Relaxed structures: amorphous SiO2/HfO2 with an oxide layer of 75% La and 25% Be

Each slab has the added oxide between SiO2 below and HfO2 above. Learned potentials melted, quenched and relaxed it. DFT then relaxed only its middle, for up to 12 steps.

A slab (Be2Hf24La6O107Si24), relaxed in r2SCAN:
163
Lattice="10.5 0 0 0 10.5 0 0 0 29" pbc="T T F"
O 4.016 4.548 5.254
O 9.2 5.596 5.326
O 5.059 8.904 5.335
O 1.372 5.433 5.373
O 3.246 7.139 5.433
O 6.581 5.103 5.46
O 7.426 7.683 5.499
O 5.934 2.507 5.617
O 7.062 10.428 5.572
O 8.515 2.015 5.721
O 2.529 9.743 5.712
Si 2.9 5.617 5.841
O 0.161 3.307 5.894
Si 5.436 4.038 5.925
Si 7.759 6.128 5.908
O 0.315 0.647 6.024
Si 0.003 4.905 6.047
Si 3.629 8.592 6.005
Si 6.535 8.962 6.001
Si 7.073 1.446 6.151
Si 9.963 1.967 6.423
Si 1.467 10.311 6.797
O 5.168 4.098 7.54
O 2.956 5.472 7.466
O 7.894 6.068 7.519
O 0.84 8.974 7.515
O 10.377 5.223 7.646
O 3.792 8.636 7.641
O 6.391 8.9 7.64
O 7.075 1.338 7.77
O 2.117 0.875 7.87
O 9.82 1.981 8.044
O 5.305 6.587 8
O 4.625 1.343 8.349
Si 4.356 5.309 8.265
Si 5.158 8.145 8.382
Si 9.157 5.873 8.499
O 9.591 7.426 8.889
Si 10.364 8.849 8.877
Si 6.083 1.36 9.041
Si 3.211 1.028 9.051
O 9.378 10.17 9.08
Si 9.491 1.298 9.459
O 8.884 4.925 9.734
O 4.382 5.092 9.864
O 3.162 10.147 9.894
O 6.306 0.087 10.035
O 5.12 8.125 9.962
O 8.34 2.315 10.114
O 5.78 2.604 10.055
O 0.858 8.813 10.166
O 3.18 2.144 10.276
O 0.191 1.321 10.542
Si 8.327 3.864 10.834
Si 2.149 9.414 10.903
Si 4.565 2.394 11.123
O 6.857 4.587 11.192
Si 5.288 4.997 11.234
Si 4.599 7.917 11.472
O 2.975 8.118 11.466
Si 6.097 10.449 11.659
O 4.495 3.762 12.019
O 5.024 6.425 11.996
Si 0.583 1.159 12.115
O 5.051 1.16 12.065
O 9.288 3.817 12.091
O 1.671 10.405 12.106
O 5.388 9.097 12.229
O 7.546 0.013 12.307
O 1.145 2.562 12.668
Be 0.212 3.892 12.685
O 9.879 0.761 13.132
O 9.436 8.681 13.198
Si 8.706 10.069 13.39
O 0.704 5.008 13.587
La 0.995 7.535 13.659
O 3.009 8.313 14.185
La 2.767 3.226 14.537
O 7.538 6.119 14.943
O 8.105 10.461 14.851
O 3.77 1.086 14.959
La 9.412 5.104 15.384
O 4.215 4.549 15.567
La 5.608 6.605 15.592
Hf 3.1 9.716 15.557
O 0.553 6.945 15.766
O 1.056 9.755 15.761
La 6.016 0.868 15.916
La 9.992 1.106 15.886
O 8.393 2.979 16.033
O 5.061 9.138 15.961
O 1.11 2.955 16.092
Be 4.29 4.514 17.124
O 2.822 8.241 17.153
Hf 0.723 8.228 17.253
O 3.529 0.147 17.62
O 5.672 5.053 17.601
O 9.364 7.303 17.705
O 6.356 2.214 17.751
O 9.819 4.661 17.811
O 6.314 7.557 17.818
O 9.7 9.866 17.773
O 2.857 4.536 17.874
O 9.846 2.085 18.003
O 6.453 10.112 17.975
Hf 8.079 3.198 18.097
Hf 1.028 3.503 18.071
Hf 4.609 8.848 18.074
Hf 7.985 8.627 18.395
O 1.085 7.025 18.953
O 1.411 1.968 19.234
Hf 6.113 5.99 19.346
Hf 9.711 6.058 19.345
O 4.282 7.197 19.252
Hf 9.921 0.609 19.459
Hf 2.973 0.759 19.475
Hf 6.218 1.012 19.486
Hf 2.81 5.85 19.479
O 7.895 4.677 19.589
O 4.494 1.947 19.712
O 8.062 1.904 19.668
O 7.974 7.184 19.787
O 0.986 4.657 19.867
O 4.603 9.834 19.892
O 8.213 9.883 19.945
O 1.079 9.983 19.887
O 4.545 4.806 19.998
O 2.801 5.806 21.548
O 6.303 5.807 21.547
O 9.801 5.806 21.546
O 2.8 0.558 21.559
O 6.303 0.557 21.557
O 9.799 0.557 21.562
O 2.801 3.277 21.747
O 6.298 3.278 21.747
O 9.799 3.279 21.748
O 2.801 8.532 21.752
O 6.299 8.53 21.751
O 9.801 8.531 21.752
Hf 1.051 4.392 22.029
Hf 4.55 4.391 22.031
Hf 8.049 4.393 22.029
Hf 1.051 9.645 22.044
Hf 4.551 9.644 22.042
Hf 8.05 9.645 22.043
Hf 2.8 1.808 23.142
Hf 6.3 1.806 23.141
Hf 9.799 1.81 23.143
Hf 2.8 7.053 23.134
Hf 6.299 7.053 23.134
Hf 9.8 7.052 23.134
O 1.051 0.512 23.519
O 4.554 0.51 23.516
O 8.048 0.511 23.518
O 1.05 5.757 23.504
O 4.551 5.757 23.504
O 8.053 5.758 23.504
O 1.05 2.954 23.558
O 4.548 2.952 23.562
O 8.048 2.954 23.56
O 1.05 8.198 23.563
O 4.549 8.198 23.564
O 8.048 8.198 23.562

A slab (Be2Hf24La6O107Si24), relaxed in r2SCAN:
163
Lattice="10.5 0 0 0 10.5 0 0 0 29" pbc="T T F"
O 6.726 3.791 5.223
O 4.233 2.712 5.293
O 1.91 1.123 5.682
O 9.252 4.657 5.719
Si 5.255 3.833 5.908
O 4.84 5.424 5.887
O 0.233 6.815 6.036
O 0.331 9.541 6.058
Si 3.357 1.663 6.209
Si 7.985 3.82 6.251
O 4.16 0.255 6.437
O 8.543 8.26 6.511
O 8.288 2.269 6.569
Si 10.364 5.351 6.674
Si 10.164 8.204 6.671
Si 1.011 0.326 6.784
O 1.026 4.237 6.817
O 6.202 9.382 6.91
O 4.175 7.852 7.043
Si 4.406 6.244 7.252
Si 4.647 9.438 7.29
O 10.489 1.35 7.489
O 2.946 2.609 7.49
O 5.408 3.419 7.505
O 7.623 4.59 7.641
O 3.037 5.492 7.643
Si 7.622 9.087 7.564
Si 8.918 1.454 7.807
Si 2.288 4.052 7.818
O 8.337 10.475 7.901
O 1.908 10.267 8.008
O 9.9 5.67 8.206
O 10.433 8.205 8.285
Si 6.268 4.406 8.494
O 5.475 5.844 8.461
O 4.267 9.809 8.831
O 7.386 8.302 8.95
O 8.599 2.178 9.205
Si 10.288 6.881 9.212
O 1.747 3.942 9.36
Si 2.78 10.19 9.379
O 1.23 6.5 9.824
O 6.353 3.584 9.861
O 2.729 1.042 10.306
Si 7.622 2.752 10.412
O 9.341 7.282 10.41
O 2.284 9.008 10.361
Si 1.86 5.169 10.492
Si 7.849 7.901 10.461
O 3.348 5.261 10.986
O 8.506 3.952 11.096
O 7.167 6.555 11.165
O 7.309 1.456 11.304
La 0.301 2.365 11.311
O 7.905 9.284 11.281
O 4.641 8.23 11.384
O 0.769 4.668 11.6
Si 3.175 8.751 11.724
Si 3.23 1.209 11.953
Si 7.906 5.235 12.04
O 4.576 1.997 12.147
Si 7.667 0.1 12.205
La 4.841 6.232 12.331
O 3.195 10.166 12.507
O 1.964 1.983 12.609
O 2.442 7.554 12.594
O 6.61 4.654 12.756
Be 0.074 5.322 12.828
O 9.092 0.543 12.882
O 9.128 5.831 12.875
O 6.492 10.229 13.204
O 9.992 2.938 13.374
O 1.01 5.734 14.004
Si 9.211 1.698 14.14
La 5.583 2.692 14.116
Si 2.213 6.857 14.069
O 3.617 6.152 14.489
O 7.744 2.074 14.61
O 5.393 8.209 14.701
Si 5.961 9.744 14.708
O 1.651 8.005 15.039
O 4.872 0.396 15.056
O 10.33 1.212 15.208
La 1.181 3.292 15.244
O 3.424 2.668 15.301
O 5.851 4.679 15.616
La 9.529 6.897 15.629
O 9.101 4.737 15.738
O 7.271 9.811 15.669
Hf 5.275 6.577 16.014
O 7.321 6.778 16.211
Be 0.115 0.749 16.739
Hf 3.772 1.283 16.669
Hf 7.517 4.731 16.904
Hf 2.097 8.347 16.974
O 1.552 1.611 17.174
O 0.542 9.717 17.175
O 3.516 9.835 17.245
O 5.737 1.383 17.345
O 3.655 6.934 17.3
O 0.802 4.104 17.405
O 0.682 6.933 17.406
O 9.179 1.222 17.496
Hf 7.39 10.415 17.566
O 5.853 5.806 17.982
O 8.799 5.754 18.238
O 6.008 9.056 18.239
O 3.651 2.556 18.324
O 8.699 9.061 18.352
O 7.378 3.355 18.458
Hf 1.7 2.982 18.732
Hf 0.217 5.685 18.92
Hf 4.124 5.728 19.084
O 2.151 8.676 19.057
Hf 4.185 9.293 19.12
Hf 8.889 2.139 19.21
Hf 5.65 2.281 19.197
O 2.274 4.935 19.192
Hf 0.131 9.283 19.151
La 7.386 7.359 19.295
O 7.321 0.966 19.427
O 10.248 3.739 19.728
O 10.262 0.638 19.833
O 4.628 0.556 19.854
O 4.961 4.093 19.878
O 10.09 7.438 19.872
O 4.725 7.461 19.88
O 1.011 2.286 21.479
O 6.261 2.288 21.479
O 1.009 5.776 21.48
O 6.26 5.779 21.48
O 1.007 9.277 21.477
O 6.257 9.282 21.475
O 3.734 2.279 21.679
O 8.982 2.28 21.673
O 3.731 5.776 21.68
O 8.982 5.779 21.677
O 3.729 9.274 21.673
O 8.98 9.28 21.667
Hf 4.843 0.526 21.961
Hf 10.095 0.53 21.959
Hf 4.848 4.028 21.967
Hf 10.098 4.029 21.963
Hf 4.843 7.526 21.963
Hf 10.094 7.529 21.96
Hf 2.259 2.276 23.066
Hf 7.509 2.278 23.063
Hf 2.258 5.774 23.068
Hf 7.509 5.779 23.066
Hf 2.256 9.273 23.064
Hf 7.508 9.278 23.059
O 0.961 0.53 23.433
O 6.212 0.532 23.432
O 0.964 4.029 23.441
O 6.215 4.032 23.442
O 0.961 7.526 23.436
O 6.213 7.533 23.434
O 3.401 0.521 23.486
O 8.653 0.526 23.484
O 3.407 4.024 23.492
O 8.657 4.027 23.486
O 3.402 7.526 23.491
O 8.654 7.532 23.485

A slab (Be2Hf24La6O107Si24), relaxed in r2SCAN:
163
Lattice="10.5 0 0 0 10.5 0 0 0 30" pbc="T T F"
O 2.177 1.953 5.402
O 4.917 3.121 5.664
O 10.025 1.533 5.82
O 7.594 2.522 5.916
O 1.139 9.95 5.922
O 7.888 10.375 6.049
Si 1.027 1.058 6.18
Si 3.613 2.255 6.175
O 4.228 0.771 6.349
O 7.317 7.693 6.446
Si 8.544 1.323 6.465
Si 6.32 3.353 6.501
O 6.665 4.953 6.508
O 0.892 7.412 6.66
O 9.104 5.886 6.781
O 3.289 8.769 6.8
O 0.946 4.78 7.003
Si 1.653 8.799 6.969
Si 7.343 9.203 7.049
Si 7.544 6.204 7.088
Si 0.102 6.146 7.31
Si 4.272 9.977 7.318
O 5.803 9.532 7.441
O 3.107 3.1 7.475
O 1.308 1.248 7.785
O 6.145 2.661 7.979
Si 2.081 4.221 8.01
O 8.712 1.345 8.109
O 8.376 9.32 8.329
O 3.034 5.487 8.366
O 1.35 9.315 8.51
O 3.615 0.023 8.703
O 7.179 6.339 8.667
Si 2.012 0.276 8.897
O 10.498 6.438 8.89
Si 8.544 0.18 9.233
O 1.253 4.085 9.424
Si 5.81 3.195 9.505
O 4.825 7.016 9.589
Si 3.859 5.75 9.667
O 4.799 4.427 9.766
O 7.136 0.458 9.928
Si 6.4 6.88 10.002
Si 0.867 5.572 10.087
O 7.244 3.496 10.236
O 9.684 10.476 10.324
O 1.667 0.634 10.424
O 5.112 2.012 10.357
O 2.555 5.99 10.643
O 6.746 8.306 10.678
Si 6.114 0.959 11.046
Si 0.454 0.018 11.334
O 6.487 5.873 11.266
O 0.271 5.585 11.532
O 5.257 10.27 11.647
O 9.396 3.034 11.696
Si 7.8 3.147 11.719
Si 5.907 8.83 12.01
O 0.849 9.09 11.983
O 7.083 1.718 12.154
O 0.075 0.953 12.591
O 4.815 7.887 12.673
O 7.386 4.169 12.908
Si 6.534 5.597 12.862
Si 10.296 2.513 12.965
La 2.162 5.368 12.961
O 1.204 3.234 13.237
O 7.009 9.102 13.191
Be 8.101 8.022 13.503
Si 0.516 8.592 13.523
O 7.596 6.562 13.639
O 5.174 5.324 13.666
O 9.432 8.632 13.736
O 1.207 7.174 13.887
O 9.389 2.585 14.325
La 7.597 0.619 14.643
O 5.496 0.897 14.582
O 1.221 9.628 14.583
Be 4.268 1.681 14.949
O 3.8 3.206 14.898
La 5.02 8.262 14.976
La 8.448 4.682 15.338
O 0.435 5.005 15.307
O 3.385 6.516 15.29
La 1.536 2.827 15.74
Hf 4.684 4.83 15.72
O 3.172 0.862 15.752
O 6.481 3.645 15.962
O 6.198 6.37 16.049
O 6.864 9.258 16.043
Hf 1.479 6.405 16.125
Si 0.825 9.418 16.159
O 0.166 7.96 16.353
O 10.388 0.216 16.505
O 2.707 4.758 16.889
O 7.773 1.086 17.133
O 2.173 9.277 17.096
O 10.124 3.108 17.373
Hf 3.201 0.476 17.631
O 2.888 2.413 17.802
O 5.045 4.889 17.938
Hf 6.84 9.796 17.898
O 8.163 5.068 17.959
Hf 6.544 6.362 18.008
O 5.141 0.393 18.07
Hf 9.615 1.216 18.088
O 0.876 6.105 18.142
O 5.243 8.055 18.097
La 6.469 2.84 18.166
O 7.918 7.899 18.388
O 1.099 0.77 18.753
Hf 3.169 4.093 18.79
Hf 9.92 4.415 18.942
O 8.552 10.316 19.161
O 8.639 2.725 19.463
O 1.272 3.707 19.549
O 4.633 2.891 19.614
Hf 1.271 7.306 19.671
O 2.783 8.995 19.92
Hf 4.835 8.184 20.036
O 2.989 6.258 20.115
Hf 8.428 8.548 20.137
O 0.007 8.882 20.121
O 9.989 6.299 20.194
O 6.198 6.527 20.151
O 6.452 9.262 20.221
Hf 1.337 10.396 20.439
O 6.606 4.056 21.047
O 9.963 3.942 21.191
O 2.721 1.221 21.263
O 10.319 1.226 21.283
O 3.075 3.889 21.305
O 6.559 1.578 21.416
Hf 8.191 2.939 21.544
Hf 1.28 3.041 21.569
Hf 4.925 3.019 21.568
O 1.259 7.4 21.961
O 4.761 7.399 21.955
O 8.273 7.396 21.96
Hf 3.031 5.865 22.158
Hf 6.536 5.863 22.157
Hf 10.031 5.862 22.159
O 1.264 9.97 22.637
O 4.769 9.972 22.626
O 8.264 9.966 22.64
O 1.28 4.877 22.656
O 4.781 4.879 22.655
O 8.28 4.872 22.665
Hf 3.011 0.571 23.174
Hf 6.512 0.57 23.186
Hf 10.01 0.569 23.185
O 1.27 1.907 23.34
O 4.768 1.906 23.342
O 8.271 1.902 23.358
Hf 1.267 8.302 23.766
Hf 4.768 8.307 23.761
Hf 8.27 8.299 23.768
O 10.021 7.048 23.904
O 3.02 7.052 23.898
O 6.521 7.054 23.895
O 3.023 9.493 24.478
O 6.51 9.492 24.486
O 10.016 9.489 24.486

A slab (Be2Hf24La6O107Si24), relaxed in r2SCAN:
163
Lattice="10.5 0 0 0 10.5 0 0 0 29" pbc="T T F"
O 7.251 0.693 5.225
O 4.544 0.043 5.309
O 0.292 7.362 5.256
O 9.718 9.804 5.341
O 1.915 9.595 5.381
O 3.735 7.748 5.45
O 5.562 2.706 5.699
O 0.119 4.393 5.674
Si 0.486 8.895 5.825
Si 3.477 9.357 5.831
Si 5.759 1.071 5.862
Si 8.717 0.44 5.957
O 9.642 1.796 5.955
O 4.323 5.068 5.955
Si 0.344 5.976 6.152
Si 3.5 6.407 6.412
Si 5.507 4.121 6.571
O 1.92 6.02 6.63
Si 10.071 3.192 6.668
O 6.832 5.11 6.702
O 9.479 6.137 7.082
O 8.721 3.647 7.433
O 8.28 10.356 7.429
O 5.866 0.78 7.458
O 0.529 8.757 7.46
O 3.595 9.379 7.46
Si 8.234 5.179 7.57
O 4.152 6.838 7.839
O 6.113 8.684 7.845
O 0.654 3.058 7.884
O 5.189 3.599 8.079
Si 6.819 10.139 8.112
Si 4.563 8.34 8.264
O 0.574 0.648 8.456
Si 0.458 9.596 8.832
Si 0.561 2.143 9.192
O 8.441 5.373 9.228
O 9.575 9.221 9.576
Si 5.42 3.374 9.687
O 1.67 9.094 9.734
O 7.004 10.226 9.678
O 0.732 5.353 9.819
O 4.213 8.464 9.841
O 6.993 2.85 9.964
O 9.72 3.098 10.039
O 4.474 2.098 10.082
O 1.808 2.185 10.173
Si 9.754 4.95 10.169
O 4.908 4.673 10.434
Si 8.409 9.926 10.43
O 8.943 0.936 10.712
Si 2.954 9.086 10.716
Si 8.298 2.421 10.817
Si 3.19 1.69 10.944
La 2.919 5.749 10.924
O 3.223 0.101 11.148
O 8.062 9.017 11.667
O 9.421 5.099 11.757
O 2.65 8.089 11.917
O 3.116 2.392 12.376
O 8.119 2.802 12.364
O 0.835 3.585 12.788
O 6.962 0.596 12.953
O 3.379 5.287 12.977
Si 10.363 4.869 13.108
Si 7.726 9.642 13.145
O 0.892 6.137 13.203
Si 1.95 2.608 13.508
Si 7.312 2.046 13.614
O 9.211 9.921 13.738
O 1.162 1.185 13.762
O 6.736 8.622 13.823
Be 2.281 5.811 13.87
La 1.459 8.488 14.08
O 6.138 2.914 14.244
O 9.616 4.61 14.513
O 2.618 3.173 14.846
La 4.803 4.716 14.823
Hf 10.098 0.851 14.935
O 8.316 1.79 14.88
O 2.648 6.557 15.139
O 3.128 9.498 15.088
Be 6.621 8.255 15.237
O 5.189 0.525 15.908
O 6.431 5.789 15.944
O 0.119 9.682 15.897
O 10.464 6.767 16.125
O 5.333 8.287 16.131
Si 4.402 9.624 16.088
O 7.821 8.102 16.189
O 0.226 2.066 16.422
Hf 9.748 4.817 16.531
La 2.834 1.738 16.898
La 6.614 2.088 16.921
O 4.557 3.596 16.967
Hf 9.656 8.299 17
La 2.33 6.795 17.386
Hf 6.719 6.916 17.494
O 8.783 3.289 17.622
O 3.693 9.789 17.567
O 0.881 4.844 17.694
O 8.384 5.699 17.802
O 8.355 0.418 17.942
O 4.707 6.06 18.118
O 1.207 0.563 18.264
Hf 9.98 1.576 18.288
O 0.749 8.229 18.32
O 4.749 1.601 18.545
O 8.449 8.097 18.659
O 2.629 3.104 18.937
Hf 4.556 3.83 18.936
O 5.878 8.481 19.029
O 6.542 3.421 19.053
Hf 4.629 10.264 19.352
Hf 8.269 4.427 19.463
O 3.144 8.298 19.616
Hf 1.414 9.608 19.608
Hf 8.057 9.717 19.611
O 10.103 2.953 19.727
Hf 1.163 4.284 19.675
Hf 4.689 7.062 19.838
O 9.935 0.003 20.039
O 3.025 5.503 20.036
O 6.46 0.291 20.142
O 9.985 5.482 20.131
O 6.499 5.854 20.08
O 2.935 0.337 20.197
O 4.717 4.249 21.748
O 1.218 9.502 21.748
O 4.715 9.498 21.749
O 8.214 9.501 21.746
O 1.217 4.251 21.75
O 8.214 4.252 21.752
O 1.217 1.528 21.943
O 4.716 1.525 21.944
O 8.215 1.527 21.943
O 1.215 6.777 21.942
O 4.716 6.774 21.943
O 8.215 6.776 21.943
Hf 2.965 0.411 22.235
Hf 6.465 0.411 22.234
Hf 9.966 0.414 22.23
Hf 2.965 5.66 22.232
Hf 6.465 5.66 22.234
Hf 9.965 5.662 22.235
Hf 1.217 2.997 23.334
Hf 4.717 2.995 23.332
Hf 8.216 2.996 23.334
Hf 1.217 8.247 23.33
Hf 4.716 8.244 23.333
Hf 8.216 8.247 23.33
O 2.967 4.288 23.705
O 6.463 4.287 23.706
O 9.966 4.29 23.707
O 2.965 9.537 23.706
O 6.466 9.538 23.705
O 9.965 9.54 23.7
O 2.966 1.847 23.761
O 6.466 1.847 23.76
O 9.966 1.848 23.758
O 2.965 7.096 23.757
O 6.466 7.096 23.759
O 9.966 7.099 23.758

A slab (Be2Hf24La6O107Si24), relaxed in r2SCAN:
163
Lattice="10.5 0 0 0 10.5 0 0 0 29" pbc="T T F"
O 6.674 5.241 5.323
O 9.338 4.465 5.463
O 5.724 2.921 5.567
O 8.583 6.984 5.552
O 5.652 0.36 5.696
O 0.932 2.723 5.839
O 3.814 4.537 5.778
O 0.122 8.522 5.794
O 7.84 9.416 5.791
O 5.369 8.294 5.943
O 1.144 0.239 6.037
Si 5.435 4.437 6.021
Si 8.158 5.497 5.952
O 3.397 1.702 6.13
O 3.029 6.829 6.159
Si 9.041 8.372 6.208
Si 5.002 1.686 6.313
Si 0.051 3.935 6.417
Si 6.322 9.556 6.357
Si 1.845 1.586 6.54
O 1.177 5.092 6.639
Si 1.333 9.261 6.641
Si 2.759 5.348 6.74
O 2.973 9.179 6.684
Si 4.019 7.942 6.775
O 5.596 4.886 7.584
O 8.157 5.403 7.58
O 9.838 3.473 7.812
O 8.956 8.503 7.83
O 5.412 1.902 7.858
O 6.14 9.698 7.974
O 1.737 1.59 8.159
O 4.577 7.365 8.211
O 0.969 8.95 8.198
O 3.217 5.222 8.323
Si 8.679 4.283 8.63
Si 4.744 5.787 8.637
Si 9.995 9.21 8.843
O 9.903 0.354 8.892
O 7.448 3.324 9.088
Si 6.162 2.361 9.2
Si 0.773 1.12 9.424
Si 5.799 9.998 9.514
O 4.179 10.017 9.591
O 6.523 0.935 9.914
O 9.128 5.168 9.894
O 5.107 3.14 10.115
O 5.314 5.934 10.103
O 1.659 0.074 10.301
O 9.688 8.573 10.295
O 0.261 2.189 10.519
O 6.43 9.07 10.664
Si 3.013 9.773 10.689
O 1.107 5.124 10.922
La 7.571 7.099 10.97
O 2.565 8.263 11.019
Si 10.067 5.083 11.279
La 3.105 5.95 11.441
Si 4.934 3.122 11.726
O 3.298 2.954 11.843
O 9.487 3.78 12.042
O 9.547 6.396 12.05
O 3.596 10.484 12.034
Si 10.236 2.34 12.089
O 5.127 4.6 12.358
O 5.824 2.044 12.475
La 0.444 8.293 12.463
La 7.074 0.204 12.639
O 9.239 1.18 12.607
O 1.05 2.58 13.04
O 7.797 8.261 13.029
Si 2.594 2.897 13.308
O 2.02 6.704 13.362
Si 3.145 0.051 13.588
Be 4.787 4.781 13.831
O 1.69 9.906 13.847
O 3.111 4.32 14.039
O 3.202 1.616 14.107
O 4.279 9.742 14.398
Be 2.386 5.795 14.549
O 5.722 5.634 14.588
Si 8.308 7.907 14.569
O 9.646 8.859 14.727
O 8.839 6.388 14.851
O 9.855 3.374 15.019
O 6.646 0.581 15.145
O 7.04 8.118 15.573
O 1.283 5.672 15.824
O 3.571 6.398 15.826
La 8.439 1.871 15.891
Hf 9.769 5.02 15.896
La 0.988 9.514 16.101
Hf 5.041 10.323 16.111
Hf 5.652 6.674 16.174
O 3.056 0.368 16.729
O 10.303 0.784 16.921
O 8.138 4.178 16.899
Si 2.421 6.133 16.933
O 4.821 8.566 17.072
O 5.548 5.059 17.373
O 2.07 7.587 17.596
O 5.215 1.068 17.827
O 9.918 8.041 17.893
O 2.729 4.897 18.004
O 10.299 4.861 17.957
O 6.703 7.217 18.211
O 8.158 1.285 18.293
Hf 3.032 0.963 18.608
Hf 8.289 4.43 18.814
Hf 10.21 1.046 18.884
O 1.429 2.298 18.863
O 1.402 10.129 18.859
Hf 4.772 4.525 19.007
Hf 8.251 8.155 18.988
Hf 5.126 8.271 19.044
Hf 0.917 8.103 19.213
Hf 6.483 1.215 19.281
O 6.606 3.355 19.283
Hf 1.085 4.386 19.293
O 6.709 9.587 19.348
O 3.93 2.738 19.58
O 9.496 3.014 19.635
O 4.332 6.436 19.622
O 3.947 9.867 19.621
O 8.742 6.296 19.678
O 9.398 9.784 19.704
O 1.358 6.297 19.809
O 5.348 1.09 21.249
O 5.342 4.593 21.244
O 0.099 1.099 21.254
O 0.093 4.607 21.25
O 0.101 8.113 21.261
O 5.349 8.089 21.252
O 2.818 1.097 21.446
O 8.068 1.097 21.45
O 2.813 4.596 21.437
O 8.065 4.603 21.444
O 2.819 8.099 21.449
O 8.071 8.102 21.456
Hf 3.929 2.848 21.726
Hf 9.178 2.852 21.73
Hf 3.933 6.346 21.727
Hf 9.183 6.352 21.74
Hf 3.934 9.847 21.733
Hf 9.187 9.852 21.744
Hf 1.345 1.101 22.838
Hf 6.594 1.095 22.837
Hf 1.345 4.6 22.834
Hf 6.591 4.596 22.832
Hf 1.351 8.102 22.844
Hf 6.596 8.094 22.84
O 5.293 2.847 23.203
O 0.044 2.859 23.204
O 5.298 6.339 23.206
O 0.052 6.356 23.214
O 5.299 9.843 23.21
O 0.05 9.86 23.225
O 7.736 2.848 23.256
O 2.488 2.851 23.256
O 2.495 6.346 23.255
O 7.74 6.345 23.265
O 7.74 9.848 23.267
O 2.494 9.852 23.261

A slab (Be2Hf24La6O107Si24), relaxed in r2SCAN:
163
Lattice="10.5 0 0 0 10.5 0 0 0 29" pbc="T T F"
O 9.456 5.36 5.274
O 6.75 5.894 5.295
O 4.896 7.964 5.269
O 4.37 0.25 5.57
O 0.571 7.324 5.57
O 1.628 4.806 5.656
O 4.18 5.397 5.727
O 2.514 9.02 5.671
Si 5.356 6.507 5.888
O 6.089 2.103 6.036
O 3.513 2.834 6.015
Si 0.357 5.767 6.009
Si 4.083 9.208 5.994
O 0.042 10.028 6.024
Si 8.049 5.33 6.1
Si 1.043 8.726 6.23
Si 3.06 4.377 6.328
Si 4.574 1.642 6.388
O 7.927 3.803 6.609
O 8.487 1.21 6.805
Si 7.349 2.369 7.017
Si 9.803 0.37 7.228
O 8.207 6.273 7.421
O 5.62 6.753 7.471
O 0.142 5.611 7.63
O 4.476 9.098 7.574
O 1.114 8.47 7.822
O 0.369 1.413 7.932
O 4.504 1.344 7.992
O 2.906 4.525 7.952
Si 4.758 7.742 8.408
O 9.441 9.755 8.356
Si 9.351 6.058 8.535
O 6.78 2.412 8.553
O 3.315 7.041 8.575
Si 0.017 8.71 8.98
Si 5.544 1.614 9.227
Si 3.253 5.513 9.173
O 9.771 7.388 9.4
Si 0.559 1.151 9.52
O 4.744 5.121 9.699
O 8.731 5.099 9.663
O 5.556 8.101 9.758
O 0.934 9.914 9.821
O 6.024 0.218 9.889
O 2.093 1.462 9.959
O 4.937 2.556 10.387
O 2.235 5.345 10.405
O 3.719 9.751 10.415
O 9.854 1.423 10.503
Si 5.328 9.457 10.617
Si 2.378 0.013 10.666
Si 5.145 4.095 10.894
Si 8.238 4.893 11.216
O 6.688 4.341 11.283
O 9.273 3.784 11.75
O 0.78 8.066 11.849
Si 9.249 1.046 12.041
Si 2.421 4.801 11.951
O 1.381 3.563 12.126
O 4.024 4.317 12.075
O 5.778 9.238 12.133
O 1.892 0.058 12.159
O 7.708 1.239 12.209
O 8.309 6.173 12.19
O 9.757 10.041 12.404
Si 0.78 9.443 12.62
Si 10.424 3.453 12.858
O 2.14 5.858 13.099
O 10.16 1.872 13.151
O 5.947 6.776 13.341
Be 7.311 6.096 13.441
Si 5.539 8.332 13.523
La 10.308 6.895 13.74
O 3.962 8.224 13.856
O 4.242 0.407 14.099
La 6.312 0.953 14.111
O 10.252 4.38 14.124
O 1.1 9.271 14.184
O 7.862 5.54 14.714
O 6.373 9.026 14.725
La 3.795 5.981 14.795
Hf 3.061 9.727 15.095
O 6.134 2.652 15.57
O 9.377 8.605 15.646
La 10.307 0.35 15.689
O 1.996 0.799 15.71
Hf 9.082 4.565 15.948
O 10.389 6.147 15.868
O 2.253 7.402 15.852
O 9.292 2.531 16.033
O 2.385 4.782 16.009
Be 1.422 6.013 16.334
O 3.953 9.203 16.835
La 6.346 7.998 17.126
La 2.592 2.762 17.165
Hf 9.811 7.693 17.316
O 8.227 6.293 17.405
O 4.517 1.286 17.542
Hf 6.166 2.48 17.473
O 0.083 4.142 17.549
O 4.36 6.665 17.602
O 7.832 1.122 17.709
O 0.637 1.443 17.82
O 0.712 9.176 17.811
O 7.774 3.821 17.851
O 1.094 6.546 17.856
Hf 2.698 7.888 17.899
O 4.94 3.94 18
Hf 9.437 2.515 18.21
O 8.393 8.857 18.274
O 5.923 9.353 18.945
O 2.535 4.167 19.115
Hf 4.38 0.163 19.171
Hf 8.062 5.343 19.24
Hf 4.283 5.364 19.196
Hf 1.073 0.094 19.251
Hf 0.795 5.102 19.266
O 2.789 9.373 19.29
Hf 7.681 10.398 19.284
O 6.215 6.177 19.634
O 9.579 0.95 19.718
O 2.637 1.338 19.68
O 6.12 1.347 19.718
O 9.654 6.554 19.676
O 2.73 6.676 19.725
O 9.565 3.885 19.759
O 0.889 0.097 21.362
O 4.399 0.097 21.364
O 7.89 0.095 21.367
O 0.889 5.347 21.363
O 4.396 5.348 21.365
O 7.89 5.344 21.366
O 0.888 2.62 21.555
O 4.391 2.622 21.557
O 7.888 2.62 21.563
O 0.891 7.871 21.555
O 4.393 7.872 21.558
O 7.891 7.87 21.561
Hf 2.641 1.508 21.846
Hf 9.638 1.505 21.849
Hf 2.641 6.758 21.846
Hf 9.64 6.756 21.848
Hf 6.14 1.504 21.852
Hf 6.142 6.755 21.85
Hf 0.89 4.091 22.945
Hf 4.391 4.091 22.947
Hf 7.89 4.091 22.95
Hf 0.892 9.341 22.945
Hf 4.394 9.341 22.947
Hf 7.893 9.34 22.95
O 2.642 0.134 23.315
O 6.141 0.131 23.325
O 9.641 0.133 23.322
O 2.639 5.384 23.316
O 6.14 5.381 23.324
O 9.639 5.383 23.321
O 2.639 2.944 23.37
O 6.138 2.941 23.377
O 9.641 2.943 23.374
O 2.642 8.194 23.372
O 6.142 8.19 23.376
O 9.644 8.193 23.373
